Relaxed point defects in AgAsS (Pnma)

Each is one defect in a periodic cell, named by the atoms that it adds and removes. Nearby atoms may have rearranged, and its site needn't be the most stable one. Unless it was free, the lattice is the bulk crystal's, which may come from another functional.

One interstitial P atom (Ag16As16PS16, atomic moments summing to 0.6 μB), relaxed in r2SCAN:
49
Lattice="0 7.7264 -6.0476 0 -7.7264 -6.0476 -12.0294 0 0" pbc="T T T"
P -7.938 0.905 -10.77
S -1.994 0.978 -10.766
As -11.969 0.968 -9.916
Ag -3.95 -2.781 -9.512
Ag -4.223 0.96 -9.474
S -7.609 0.97 -8.797
Ag -8.131 -1.564 -8.391
Ag -8.114 3.498 -8.394
As -0.199 -0.969 -8.253
As -0.193 2.902 -8.257
S -3.995 -4.799 -7.96
S -4.144 -0.95 -7.776
S -4.136 2.872 -7.768
S -10.111 -4.866 -7.417
S -10.282 -1.038 -7.209
S -10.268 2.967 -7.219
As -6.004 -4.809 -7.02
As -6.122 -1.1 -6.79
As -6.114 3.027 -6.79
Ag -1.944 -4.931 -6.506
Ag -2.003 2.929 -6.452
Ag -1.942 6.897 -6.507
Ag -2.017 -0.969 -6.449
Ag -10.176 -6.754 -5.688
Ag -9.995 0.967 -5.671
Ag -10.136 4.981 -5.657
Ag -10.13 -3.064 -5.648
As -5.786 -6.769 -5.477
As -5.815 -3.012 -5.203
As -5.962 0.964 -5.22
As -5.818 4.94 -5.199
S -1.875 -2.954 -4.865
S -1.873 4.903 -4.866
S -1.89 0.975 -4.838
S -7.915 -2.922 -4.432
S -7.919 4.85 -4.435
S -7.937 0.968 -4.23
As -11.931 -2.924 -3.862
As -11.901 0.971 -3.922
As -11.93 4.864 -3.861
Ag -3.953 -3.04 -3.465
Ag -4.048 0.952 -3.532
Ag -7.933 -1.074 -2.655
Ag -7.934 3.023 -2.652
As -0.113 -0.939 -2.259
As -0.112 2.877 -2.257
S -3.991 -1.016 -1.912
S -10.116 -0.926 -1.369
As -6.001 -0.996 -0.977

One interstitial N atom (Ag16As16NS16, charge -3), loosely relaxed in r2SCAN:
49
Lattice="0 7.7264 -6.0476 0 -7.7264 -6.0476 -12.0294 0 0" pbc="T T T"
As -5.968 0.985 -11.279
S -1.974 0.175 -10.515
S -7.968 0.996 -10.322
As -0.112 1.392 -10.278
As -11.952 -2.872 -9.815
Ag -4.018 1.226 -9.618
Ag -3.923 -2.836 -9.449
Ag -8.013 -0.901 -8.615
Ag -7.918 2.895 -8.589
As -0.022 -0.785 -8.39
As -0.226 -4.799 -8.228
As -11.82 2.916 -8.241
S -4.217 -4.854 -7.818
S -4.108 -0.89 -7.833
S -3.935 2.885 -7.723
S -10.194 -4.804 -7.36
S -10.072 -0.971 -7.25
S -9.9 2.909 -7.08
As -6.255 -4.857 -6.904
As -6.096 -0.96 -6.878
As -5.999 2.874 -6.875
Ag -1.837 6.729 -6.671
Ag -1.818 -0.893 -6.649
Ag -1.642 2.918 -6.605
Ag -2.649 -4.852 -6.028
Ag -10.078 -6.748 -5.653
Ag -10.083 -2.87 -5.646
Ag -10.098 0.884 -5.5
Ag -10.097 4.93 -5.504
As -5.965 -2.962 -5.237
As -5.829 0.93 -5.194
As -5.842 4.825 -5.19
S -1.867 1.139 -4.807
S -1.882 4.696 -4.818
N -1.012 -4.803 -4.719
S -1.984 -2.056 -4.437
S -7.966 -2.938 -4.277
S -7.845 0.91 -4.263
S -7.855 4.873 -4.253
As -0.118 -3.267 -4.227
As -11.938 0.993 -3.755
Ag -3.982 -3.259 -3.633
Ag -3.908 0.832 -3.404
Ag -8.101 2.888 -2.691
Ag -8.016 -1.026 -2.581
As -0.015 -1.098 -2.34
S -4.126 -1.098 -1.79
S -10.063 -0.925 -1.199
As -6.107 -1.02 -0.829

One interstitial N atom (Ag16As16NS16, charge -1), relaxed in r2SCAN:
49
Lattice="0 7.7264 -6.0476 0 -7.7264 -6.0476 -12.0294 0 0" pbc="T T T"
As -5.969 0.98 -11.316
S -1.983 0.972 -11.042
S -8.033 0.993 -10.489
As -11.965 1.224 -10.178
As -11.908 -2.736 -9.816
Ag -4.046 1.022 -9.586
Ag -4.017 -2.852 -9.478
N -0.057 2.931 -9.392
Ag -7.991 2.924 -8.781
Ag -8.018 -0.759 -8.645
As -0.14 -4.784 -8.338
As -0.125 -0.639 -8.33
S -4.205 -4.839 -7.904
S -4.119 -0.892 -7.871
S -4.093 2.917 -7.846
As -11.964 3.211 -7.543
S -10.143 -4.88 -7.398
S -10.163 -0.708 -7.347
S -9.803 2.937 -7.051
As -6.194 -4.835 -6.935
As -6.125 -0.907 -6.925
As -6.121 2.907 -6.931
Ag -2.027 -4.782 -6.634
Ag -1.948 -0.808 -6.556
Ag -1.988 6.668 -6.514
Ag -2.195 2.826 -6.293
Ag -10.044 -2.809 -5.957
Ag -10.146 -6.941 -5.901
Ag -10.239 1.057 -5.388
As -5.958 -2.891 -5.302
Ag -9.914 4.827 -5.319
As -5.895 0.97 -5.241
As -5.835 4.843 -5.249
S -2.013 -2.838 -4.999
S -1.943 0.923 -4.712
S -1.878 4.848 -4.729
S -8.002 -2.901 -4.445
As -11.964 -3.145 -4.265
S -7.912 0.882 -4.323
S -7.736 4.893 -4.123
As -12.011 0.91 -3.633
Ag -4.07 -2.916 -3.537
Ag -4.072 0.898 -3.446
Ag -7.993 -1.076 -2.651
Ag -8.023 2.804 -2.696
As -0.095 -1.961 -2.002
S -4.133 -1.02 -1.799
S -10.116 -1.283 -1.299
As -6.14 -0.983 -0.858

One interstitial N atom (Ag16As16NS16, charge -2, atomic moments summing to 0.6 μB), loosely relaxed in r2SCAN:
49
Lattice="0 7.7264 -6.0476 0 -7.7264 -6.0476 -12.0294 0 0" pbc="T T T"
As -5.972 0.988 -11.312
S -1.985 1.059 -10.999
S -8.045 1.009 -10.508
As -11.978 1.336 -10.061
As -11.89 -2.907 -9.77
Ag -4.046 1.051 -9.565
Ag -3.996 -2.833 -9.471
N -0.053 3.109 -9.388
Ag -7.984 2.921 -8.76
Ag -8.029 -0.74 -8.672
As -0.124 -0.815 -8.428
S -4.212 -4.846 -7.931
S -4.13 -0.881 -7.864
S -4.049 2.903 -7.784
As -11.962 3.378 -7.546
S -10.149 -4.893 -7.411
S -10.169 -0.75 -7.39
S -9.82 2.924 -7.054
As -6.198 -4.84 -6.95
As -6.14 -0.91 -6.929
As -6.099 2.904 -6.916
Ag -2.003 -4.766 -6.68
Ag -1.884 -0.855 -6.632
Ag -1.933 6.757 -6.442
Ag -2.091 2.805 -6.26
Ag -10.096 -2.819 -5.963
Ag -10.257 -6.897 -5.819
Ag -10.245 1.003 -5.443
As -5.98 -2.907 -5.295
Ag -9.942 4.827 -5.337
As -5.895 0.957 -5.235
As -5.835 4.846 -5.241
S -2.078 -2.829 -5.02
S -1.926 0.849 -4.727
S -1.864 4.861 -4.722
S -8.03 -2.918 -4.445
As -12.011 -3.012 -4.28
S -7.917 0.871 -4.322
S -7.749 4.903 -4.132
As -11.976 0.714 -3.666
Ag -4.091 -2.963 -3.506
Ag -4.048 0.853 -3.444
Ag -7.986 -1.086 -2.651
Ag -8.05 2.808 -2.72
As -0.137 2.755 -2.332
As -0.102 -1.783 -2.035
S -4.094 -1.042 -1.771
S -10.103 -1.205 -1.274
As -6.118 -0.986 -0.859

One interstitial Be atom (Ag16As16BeS16, charge +2), loosely relaxed in r2SCAN:
49
Lattice="0 7.7264 -6.0476 0 -7.7264 -6.0476 -12.0294 0 0" pbc="T T T"
As -6.017 0.881 -11.185
S -1.991 0.925 -10.89
S -8.035 0.899 -10.294
As -11.935 1.012 -9.948
Ag -3.949 -3.064 -9.471
Ag -4.117 0.924 -9.469
Ag -8.03 -1.009 -8.597
Ag -7.983 2.847 -8.635
As -0.094 -1.018 -8.36
As -0.147 2.831 -8.207
S -4.202 -1.093 -7.856
S -4.136 2.806 -7.755
Ag -1.867 -3.173 -7.372
S -3.851 -4.986 -7.269
S -10.111 -4.843 -7.335
S -10.189 -1.014 -7.3
S -10.144 2.794 -7.334
As -6.182 -1.003 -6.812
As -6.158 2.826 -6.827
As -6.173 6.663 -6.809
As -6.079 -4.896 -6.747
Ag -2.048 -0.449 -6.732
Ag -2.056 6.647 -6.512
Ag -1.994 2.747 -6.428
Ag -10.097 -6.803 -5.705
Ag -9.91 4.753 -5.739
Ag -10.129 -2.953 -5.624
Ag -10.048 0.896 -5.615
Be -2.594 -4.983 -5.54
As -5.919 0.942 -5.152
As -5.913 4.728 -5.156
As -6.011 -2.936 -5.146
S -2.067 -3.113 -4.779
S -1.864 4.753 -4.826
S -1.982 0.894 -4.687
S -8.023 -2.938 -4.243
S -7.935 0.921 -4.234
S -7.915 4.766 -4.214
As -11.812 4.801 -4.012
As -11.979 -3.022 -3.852
As -11.94 0.88 -3.874
Ag -4.201 -3.003 -3.362
Ag -4.104 1.01 -3.281
Ag -8.002 -0.999 -2.566
Ag -7.892 2.835 -2.532
As -0.04 2.923 -2.308
As -0.176 -1.024 -2.214
S -4.196 -1.014 -1.765
S -10.187 -1.022 -1.308

One interstitial Be atom (Ag16As16BeS16), loosely relaxed in r2SCAN:
49
Lattice="0 7.7264 -6.0476 0 -7.7264 -6.0476 -12.0294 0 0" pbc="T T T"
S -1.724 1.556 -10.649
S -7.871 0.993 -10.301
As -11.726 1.044 -9.749
Ag -4.068 1.181 -9.569
Ag -3.988 -2.86 -9.42
Ag -7.959 -0.933 -8.652
Ag -7.841 3.013 -8.672
S -4.453 -5.002 -8.155
As -0.059 -0.991 -8.225
S -4.164 -0.815 -7.967
As -11.786 2.847 -7.962
S -3.94 2.842 -7.599
S -10.166 -4.848 -7.3
S -10.082 -1.036 -7.299
Ag -2.232 -4.698 -7.147
S -9.767 2.782 -7.061
As -6.258 -4.807 -6.89
As -6.101 -0.991 -6.9
As -6.031 2.902 -6.835
Ag -1.984 -0.842 -6.607
Ag -1.945 6.841 -6.42
Ag -1.738 2.949 -6.323
Ag -9.99 -6.771 -5.626
Ag -10.223 -2.946 -5.597
Ag -9.975 4.842 -5.59
S -2.842 -2.932 -5.476
Ag -9.927 0.769 -5.512
As -5.9 -6.725 -5.274
As -5.914 -2.922 -5.164
As -5.869 0.901 -5.239
As -5.841 4.836 -5.183
S -1.845 0.899 -4.788
S -1.862 4.967 -4.753
Be -1.621 -4.071 -4.506
S -8.012 -2.925 -4.404
S -7.814 0.847 -4.183
S -7.847 4.834 -4.239
As -11.86 0.809 -3.866
As -11.855 4.839 -3.862
As -11.829 -3.129 -3.624
Ag -3.994 0.635 -3.546
Ag -4.018 -3.091 -3.263
Ag -8.088 2.855 -2.664
Ag -7.977 -1.181 -2.572
As -0.077 2.811 -2.3
As -0.103 -1.075 -2.165
S -4.073 -1.035 -1.684
S -10.113 -0.986 -1.232
As -6.116 -1.003 -0.802

One interstitial Be atom (Ag16As16BeS16, charge -2), loosely relaxed in r2SCAN:
49
Lattice="0 7.7264 -6.0476 0 -7.7264 -6.0476 -12.0294 0 0" pbc="T T T"
As -5.982 0.085 -10.755
S -8.162 0.672 -10.445
As -11.807 -2.736 -9.886
Ag -4.153 -1.984 -9.711
As -0.241 0.987 -9.607
Ag -3.043 0.803 -9.247
Ag -7.933 2.49 -8.777
Ag -8.007 -1.128 -8.603
S -4.119 -4.235 -8.354
As -0.035 -4.736 -8.287
As -11.969 -0.942 -8.079
As -12.018 2.87 -8.027
S -3.983 2.847 -7.792
S -3.898 -0.795 -7.439
S -10.079 -4.899 -7.312
S -9.928 2.931 -7.238
S -9.972 -1.078 -7.079
As -5.89 -4.651 -7.025
As -6.07 2.687 -6.992
Ag -2.074 -4.439 -6.835
As -6.046 -0.893 -6.844
Ag -2.153 6.787 -6.705
Ag -1.944 3.109 -6.305
Ag -1.688 -1.124 -6.23
Be -4.883 -6.129 -5.773
S -2.989 -6.489 -5.654
Ag -9.971 0.993 -5.578
Ag -9.951 4.919 -5.627
Ag -9.977 -3.11 -5.491
As -5.838 4.661 -5.452
Ag -10.53 -6.664 -5.406
As -5.793 -2.849 -5.306
As -5.852 0.94 -5.178
S -1.849 1.001 -4.766
S -1.803 -3.076 -4.651
S -1.813 5.122 -4.748
S -7.792 4.704 -4.362
S -7.765 -3.096 -4.279
S -7.854 0.965 -4.199
As -11.869 1.009 -3.838
As -11.824 -3.002 -3.716
Ag -4.04 -3.035 -3.455
Ag -3.976 1.2 -3.327
Ag -8.124 -1.107 -2.72
Ag -7.904 2.942 -2.499
As -0.107 -0.959 -2.193
S -4.336 -0.972 -2.007
S -10.162 -0.847 -1.209
As -6.261 -1.108 -0.868

One interstitial Be atom (Ag16As16BeS16, charge -1, atomic moments summing to 0.6 μB), loosely relaxed in r2SCAN:
49
Lattice="0 7.7264 -6.0476 0 -7.7264 -6.0476 -12.0294 0 0" pbc="T T T"
S -1.785 1.482 -10.411
S -7.899 1.029 -10.298
As -11.711 0.974 -9.649
Ag -3.889 -2.916 -9.494
Ag -4.205 1.08 -9.5
Ag -7.881 3.12 -8.693
Ag -8.032 -0.916 -8.645
As -0.099 -1.048 -8.197
S -4.149 -0.901 -7.947
As -11.79 2.809 -7.942
S -3.982 2.924 -7.725
S -10.164 -4.871 -7.455
S -10.122 -1.094 -7.247
Ag -2.179 -5.183 -6.974
S -9.759 2.803 -7.038
As -6.216 -4.825 -6.94
As -6.113 -1.022 -6.917
As -6.029 2.917 -6.864
Ag -1.98 -0.964 -6.497
Ag -1.825 2.998 -6.359
Ag -10.067 -6.649 -5.593
Ag -10.303 -3.134 -5.614
Ag -9.985 4.945 -5.646
S -2.83 -3.129 -5.545
Ag -9.894 0.769 -5.51
As -5.939 -6.738 -5.289
As -5.83 0.872 -5.269
As -5.899 -2.924 -5.184
As -5.843 4.832 -5.186
S -1.822 5.114 -4.885
S -1.847 0.914 -4.83
Be -1.559 -4.156 -4.498
S -8.024 -2.914 -4.5
S -7.858 4.856 -4.259
S -7.76 0.798 -4.187
As -11.851 0.876 -3.876
As -11.862 4.888 -3.909
As -11.838 -3.243 -3.612
Ag -3.961 0.493 -3.542
Ag -3.903 -2.781 -3.288
Ag -8.032 2.851 -2.729
Ag -8.023 -1.272 -2.569
As -0.119 2.833 -2.382
As -0.166 -0.836 -2.123
S -4.393 2.683 -2.128
S -3.984 -0.991 -1.517
S -10.137 -0.859 -1.224
As -6.106 -1.024 -0.811
Ag -1.823 -0.289 -0.227

One interstitial Be atom (Ag16As16BeS16, charge +1, atomic moments summing to 0.6 μB), loosely relaxed in r2SCAN:
49
Lattice="0 7.7264 -6.0476 0 -7.7264 -6.0476 -12.0294 0 0" pbc="T T T"
As -6.05 0.933 -11.193
S -2.218 1.061 -10.79
S -8.076 0.994 -10.309
As -0.054 1.076 -9.944
Ag -4.014 -3.107 -9.407
Ag -4.293 0.874 -9.347
Ag -8.08 -0.945 -8.634
Ag -8.077 2.899 -8.581
As -0.237 -1.055 -8.272
As -0.267 2.898 -8.221
S -4.225 -1.103 -7.812
S -4.204 2.888 -7.795
S -9.998 -4.832 -7.653
S -3.836 -4.834 -7.365
S -10.245 -1.026 -7.356
S -10.262 2.889 -7.326
As -6.028 -4.832 -6.767
As -6.212 -0.963 -6.844
As -6.2 2.894 -6.829
Ag -2.07 -1.082 -6.478
Ag -2.075 6.864 -6.472
Ag -2.101 2.889 -6.406
Ag -0.164 -4.817 -5.976
Ag -10.111 -6.678 -5.723
Be -2.57 -4.837 -5.693
Ag -10.089 -2.995 -5.715
Ag -10.016 0.906 -5.724
Ag -10.016 4.862 -5.722
As -5.922 0.982 -5.19
As -5.925 4.811 -5.183
As -6.044 -2.867 -5.146
S -1.978 0.884 -4.846
S -1.982 4.893 -4.845
S -2.215 -3.003 -4.734
S -8.068 -2.919 -4.254
S -7.943 0.95 -4.28
S -7.945 4.852 -4.274
As -11.945 0.877 -4.003
As -11.946 4.913 -4.004
As -0.05 -2.998 -3.888
Ag -4.024 1.162 -3.367
Ag -4.291 -2.831 -3.291
Ag -7.678 2.905 -2.66
Ag -8.077 -0.957 -2.589
As -0.052 2.896 -2.485
As -0.235 -0.882 -2.218
S -4.225 -0.839 -1.767
S -10.243 -0.92 -1.304
As -6.211 -0.977 -0.795

One interstitial Ni atom (Ag16As16NiS16, charge +2), loosely relaxed in r2SCAN:
49
Lattice="0 7.7264 -6.0476 0 -7.7264 -6.0476 -12.0294 0 0" pbc="T T T"
S -1.944 0.931 -10.827
S -7.93 1.105 -10.414
As -11.973 0.942 -9.885
Ag -4.014 -2.863 -9.472
Ag -4.066 0.999 -9.458
Ag -8.022 -0.928 -8.676
Ag -8.051 2.914 -8.518
As -0.065 -4.845 -8.152
As -0.163 -0.953 -8.223
As -0.15 2.895 -8.233
S -4.024 -4.827 -7.855
S -4.096 -0.947 -7.805
S -4.12 2.922 -7.797
S -10.149 -0.834 -7.342
S -10.188 2.898 -7.259
S -9.95 -4.807 -7.169
As -6.039 -4.816 -6.949
As -6.117 -0.921 -6.906
As -6.115 2.923 -6.829
Ag -1.939 -4.866 -6.439
Ag -1.989 -0.943 -6.409
Ag -1.986 2.885 -6.436
Ag -1.999 6.698 -6.406
Ag -10.231 -6.969 -5.742
Ag -10.195 -2.676 -5.721
Ag -10.061 1.011 -5.561
Ag -10.064 4.798 -5.564
As -5.849 -6.727 -5.265
As -5.844 -2.895 -5.282
Ni -8.868 -4.853 -5.182
As -5.884 0.966 -5.208
As -5.875 4.865 -5.193
S -1.949 -2.911 -4.798
S -1.884 0.984 -4.747
S -1.869 4.783 -4.739
S -7.932 -3.05 -4.39
S -7.906 0.901 -4.259
S -7.903 4.897 -4.262
As -11.978 -2.892 -3.85
As -11.91 0.954 -3.793
As -11.898 4.814 -3.783
Ag -4.06 -2.88 -3.423
Ag -4.029 0.952 -3.431
Ag -7.945 2.903 -2.679
Ag -8.007 -1.012 -2.624
As -0.175 -0.997 -2.181
S -4.104 -0.961 -1.751
S -10.153 -1.092 -1.308
As -6.121 -0.982 -0.842

One interstitial Ni atom (Ag16As16NiS16, charge +4), loosely relaxed in r2SCAN:
49
Lattice="0 7.7264 -6.0476 0 -7.7264 -6.0476 -12.0294 0 0" pbc="T T T"
As -5.862 0.991 -11.315
S -1.938 0.959 -10.86
S -7.948 1.086 -10.446
As -11.968 0.986 -9.93
As -11.88 -2.874 -9.843
Ag -3.997 -2.888 -9.455
Ag -4.057 0.983 -9.449
Ag -8.001 -0.9 -8.721
Ag -8.01 2.913 -8.585
As -0.128 2.912 -8.253
As -0.143 -0.913 -8.247
As -0.007 -4.815 -8.131
S -3.996 -4.864 -7.875
S -4.073 -0.962 -7.826
S -4.097 2.894 -7.798
S -10.14 -0.806 -7.357
S -10.161 2.918 -7.299
S -9.891 -4.767 -7.22
As -6.007 -4.841 -6.973
As -6.088 -0.949 -6.927
As -6.094 2.893 -6.851
Ag -1.916 -4.834 -6.435
Ag -1.976 -0.922 -6.391
Ag -1.951 2.908 -6.419
Ag -1.986 6.714 -6.392
Ag -10.236 -6.963 -5.836
Ag -10.196 -2.658 -5.771
Ag -10.039 1.041 -5.61
Ag -10.039 4.799 -5.596
As -5.844 -2.923 -5.299
Ni -8.934 -4.878 -5.185
As -5.869 0.941 -5.218
As -5.86 4.854 -5.207
S -1.966 -2.89 -4.816
S -1.832 1.008 -4.753
S -1.845 4.799 -4.745
S -7.942 -3.05 -4.448
S -7.888 0.882 -4.276
S -7.88 4.902 -4.274
As -11.99 -2.872 -3.886
As -11.873 0.975 -3.792
Ag -4.067 -2.913 -3.399
Ag -3.989 0.917 -3.441
Ag -7.876 2.892 -2.754
Ag -7.999 -1.056 -2.677
As -0.161 -0.998 -2.201
S -4.099 -0.981 -1.77
S -10.146 -1.111 -1.329
As -6.108 -0.999 -0.861

One interstitial Ni atom (Ag16As16NiS16), loosely relaxed in r2SCAN:
49
Lattice="0 7.7264 -6.0476 0 -7.7264 -6.0476 -12.0294 0 0" pbc="T T T"
As -5.835 0.765 -11.335
S -1.937 0.958 -10.825
S -7.93 1.172 -10.548
As -11.965 0.977 -9.877
Ag -4.082 -2.968 -9.466
Ag -4.051 0.878 -9.448
Ag -8.029 -0.807 -8.748
Ag -8.033 2.914 -8.559
As -0.166 -4.811 -8.236
As -0.144 -0.971 -8.25
As -0.155 2.92 -8.236
S -4.151 -4.84 -7.772
S -4.161 -1.039 -7.781
S -4.152 2.869 -7.833
S -10.139 -0.956 -7.359
S -10.174 -4.795 -7.318
S -10.18 2.892 -7.282
As -6.224 -5.263 -7
As -6.205 -0.968 -6.905
As -6.151 2.809 -6.854
As -6.124 6.562 -6.843
Ag -2.026 -4.838 -6.453
Ag -1.999 -0.985 -6.474
Ag -2.026 2.887 -6.476
Ag -2.003 6.738 -6.442
Ag -10.2 -6.744 -5.658
Ag -10.022 -2.85 -5.634
Ag -10.164 0.929 -5.644
Ag -10.052 4.79 -5.574
As -5.922 0.903 -5.243
As -5.896 4.687 -5.213
Ni -7.217 -4.501 -5.101
As -5.962 -2.65 -5.045
S -1.92 -2.908 -4.782
S -1.938 0.947 -4.798
S -1.95 4.81 -4.783
S -7.974 0.913 -4.381
S -7.91 4.876 -4.248
S -8.022 -2.698 -4.081
As -11.936 -2.891 -3.857
As -11.966 4.821 -3.858
As -11.969 0.969 -3.839
Ag -4.013 -2.856 -3.397
Ag -4.075 1.007 -3.445
Ag -8.103 2.83 -2.708
Ag -8.036 -0.643 -2.398
As -0.168 -0.97 -2.19
S -4.122 -0.945 -1.733
S -10.208 -0.983 -1.204

One interstitial Ni atom (Ag16As16NiS16, charge -2), loosely relaxed in r2SCAN:
49
Lattice="0 7.7264 -6.0476 0 -7.7264 -6.0476 -12.0294 0 0" pbc="T T T"
As -5.763 0.713 -11.059
S -1.876 1.042 -10.863
S -7.776 0.65 -10.021
As -11.927 0.931 -9.889
Ag -4.091 -3.208 -9.471
Ag -3.858 0.846 -9.336
Ag -8 2.895 -8.875
Ag -8.013 -1.578 -8.443
As -0.21 -1.043 -8.288
As -0.104 2.901 -8.262
S -4.149 2.908 -7.856
S -4.204 -1.109 -7.783
S -4.09 -4.806 -7.526
S -10.106 2.884 -7.374
S -10.236 -1.072 -7.319
As -6.331 -4.368 -7.123
As -6.19 2.892 -6.949
As -6.172 -0.921 -6.761
As -6.082 6.741 -6.805
Ag -1.671 -4.827 -6.699
S -9.227 -4.844 -6.582
Ag -2.051 -1.013 -6.487
Ag -1.989 2.916 -6.507
Ag -2.063 6.893 -6.544
Ag -10.349 4.885 -5.808
Ni -7.432 -5.717 -5.715
Ag -10.129 0.902 -5.689
Ag -10.006 -6.949 -5.484
Ag -9.986 -2.78 -5.401
As -5.933 4.73 -5.281
As -5.909 -2.809 -5.185
As -5.958 1.101 -5.216
S -2.08 0.952 -4.869
S -2.103 4.923 -4.916
S -1.909 -2.972 -4.835
S -8.065 4.951 -4.648
S -8.007 1.141 -4.329
S -7.82 -2.635 -4.045
As -0.021 1.069 -3.976
As -0.068 4.786 -3.965
As -11.966 -2.836 -3.848
Ag -4.008 -2.839 -3.444
Ag -4.125 1.322 -3.398
Ag -8.559 3.288 -2.859
Ag -7.931 -0.617 -2.487
As -11.855 2.928 -2.369
As -0.204 -0.828 -2.271
S -4.159 -0.842 -1.87
S -10.205 -0.859 -1.367

One interstitial Ni atom (Ag16As16NiS16, charge -1, atomic moments summing to 0.6 μB), loosely relaxed in r2SCAN:
49
Lattice="0 7.7264 -6.0476 0 -7.7264 -6.0476 -12.0294 0 0" pbc="T T T"
As -5.887 0.955 -11.207
S -2.07 0.987 -10.807
S -7.893 0.974 -10.263
As -11.967 1.325 -10.177
As -11.945 -2.864 -9.836
Ag -4.019 -2.854 -9.507
Ag -4.094 0.934 -9.347
Ag -8.002 -0.978 -8.599
Ag -8.039 2.892 -8.56
As -0.126 -0.914 -8.333
As -0.183 -4.822 -8.243
As -0.193 2.904 -8.248
S -4.15 -4.828 -7.863
S -4.103 -1.004 -7.726
S -4.126 2.896 -7.718
S -10.087 -4.838 -7.467
S -10.156 -0.899 -7.323
S -10.206 2.899 -7.294
As -6.11 -4.828 -6.831
As -6.132 -0.985 -6.84
As -6.15 2.897 -6.818
Ag -1.852 -1.051 -6.494
Ag -1.846 6.898 -6.504
Ag -2.053 -4.81 -6.447
Ag -1.946 2.919 -6.377
Ag -9.857 -6.904 -5.72
Ni -11.46 -4.833 -5.745
Ag -9.832 -2.783 -5.74
Ag -10.115 0.985 -5.587
Ag -10.128 4.809 -5.588
As -5.876 -2.889 -5.163
As -5.917 0.95 -5.182
As -5.924 4.849 -5.186
S -2.058 -2.89 -4.758
S -1.902 0.916 -4.8
S -1.901 4.913 -4.8
S -7.944 0.943 -4.272
S -7.953 4.854 -4.279
S -7.883 -2.921 -4.22
As -11.955 -3.254 -4.139
As -11.943 0.954 -3.792
Ag -4.015 0.907 -3.448
Ag -4.083 -2.883 -3.299
Ag -7.822 2.912 -2.652
Ag -7.998 -0.965 -2.567
As -0.122 -1.001 -2.291
S -4.105 -0.935 -1.677
S -10.149 -1.035 -1.286
As -6.137 -0.947 -0.794

One interstitial Ni atom (Ag16As16NiS16, charge +1, atomic moments summing to 0.9 μB), loosely relaxed in r2SCAN:
49
Lattice="0 7.7264 -6.0476 0 -7.7264 -6.0476 -12.0294 0 0" pbc="T T T"
As -5.856 0.99 -11.317
S -1.945 0.957 -10.825
S -7.935 1.065 -10.429
As -11.974 0.947 -9.881
Ag -4.026 -2.88 -9.483
Ag -4.072 0.985 -9.473
Ag -7.999 -0.929 -8.662
Ag -8.03 2.911 -8.522
As -0.06 -4.84 -8.16
As -0.157 -0.953 -8.225
As -0.139 2.891 -8.226
S -4.029 -4.831 -7.851
S -4.098 -0.95 -7.811
S -4.117 2.908 -7.797
S -10.142 -0.843 -7.354
S -10.175 2.898 -7.259
S -9.968 -4.824 -7.188
As -6.045 -4.821 -6.93
As -6.114 -0.932 -6.895
As -6.112 2.911 -6.835
Ag -1.933 -4.846 -6.458
Ag -1.988 -0.939 -6.422
Ag -1.982 2.893 -6.442
Ag -1.99 6.725 -6.411
Ag -10.246 -6.996 -5.709
Ag -10.236 -2.662 -5.696
Ag -10.07 0.995 -5.558
Ag -10.07 4.804 -5.558
As -5.861 -2.894 -5.273
Ni -8.859 -4.832 -5.185
As -5.887 0.962 -5.209
As -5.883 4.854 -5.201
S -1.947 -2.906 -4.793
S -1.883 0.983 -4.747
S -1.876 4.796 -4.742
S -7.939 -2.991 -4.382
S -7.906 0.92 -4.266
S -7.904 4.885 -4.266
As -11.982 -2.891 -3.836
As -11.909 0.96 -3.792
As -11.903 4.819 -3.786
Ag -4.068 -2.899 -3.434
Ag -4.033 0.943 -3.44
Ag -7.934 2.905 -2.656
Ag -7.987 -0.986 -2.607
As -0.166 -0.991 -2.181
S -4.095 -0.975 -1.757
S -10.146 -1.09 -1.316
As -6.109 -0.983 -0.839

One interstitial Ni atom (Ag16As16NiS16, charge +3, atomic moments summing to 0.6 μB), loosely relaxed in r2SCAN:
49
Lattice="0 7.7264 -6.0476 0 -7.7264 -6.0476 -12.0294 0 0" pbc="T T T"
As -5.879 0.989 -11.307
S -1.959 0.945 -10.843
S -7.96 1.079 -10.424
As -11.991 0.967 -9.901
As -11.891 -2.889 -9.823
Ag -4.013 -2.876 -9.459
Ag -4.075 0.991 -9.453
Ag -8.01 -0.92 -8.681
Ag -8.03 2.913 -8.54
As -0.152 -0.927 -8.223
As -0.142 2.903 -8.231
As -0.035 -4.825 -8.127
S -4.019 -4.841 -7.857
S -4.094 -0.953 -7.811
S -4.112 2.902 -7.791
S -10.146 -0.808 -7.34
S -10.18 2.909 -7.267
S -9.93 -4.786 -7.196
As -6.032 -4.832 -6.949
As -6.109 -0.94 -6.901
As -6.107 2.899 -6.835
Ag -1.939 -4.851 -6.43
Ag -1.995 -0.929 -6.391
Ag -1.979 2.894 -6.414
Ag -1.999 6.7 -6.391
Ag -10.252 -6.975 -5.766
Ag -10.23 -2.651 -5.734
Ag -10.054 1.028 -5.57
Ag -10.055 4.797 -5.567
As -5.864 -2.912 -5.277
Ni -8.917 -4.855 -5.168
As -5.881 0.951 -5.202
As -5.882 4.855 -5.196
S -1.968 -2.9 -4.804
S -1.856 0.996 -4.735
S -1.859 4.789 -4.73
S -7.954 -3.027 -4.407
S -7.897 0.893 -4.257
S -7.897 4.891 -4.254
As -11.999 -2.885 -3.858
As -11.893 0.968 -3.774
Ag -4.071 -2.902 -3.405
Ag -4.01 0.935 -3.424
Ag -7.912 2.891 -2.703
Ag -8.013 -1.031 -2.639
As -0.163 -1 -2.18
S -4.107 -0.975 -1.755
S -10.151 -1.105 -1.301
As -6.121 -0.993 -0.847
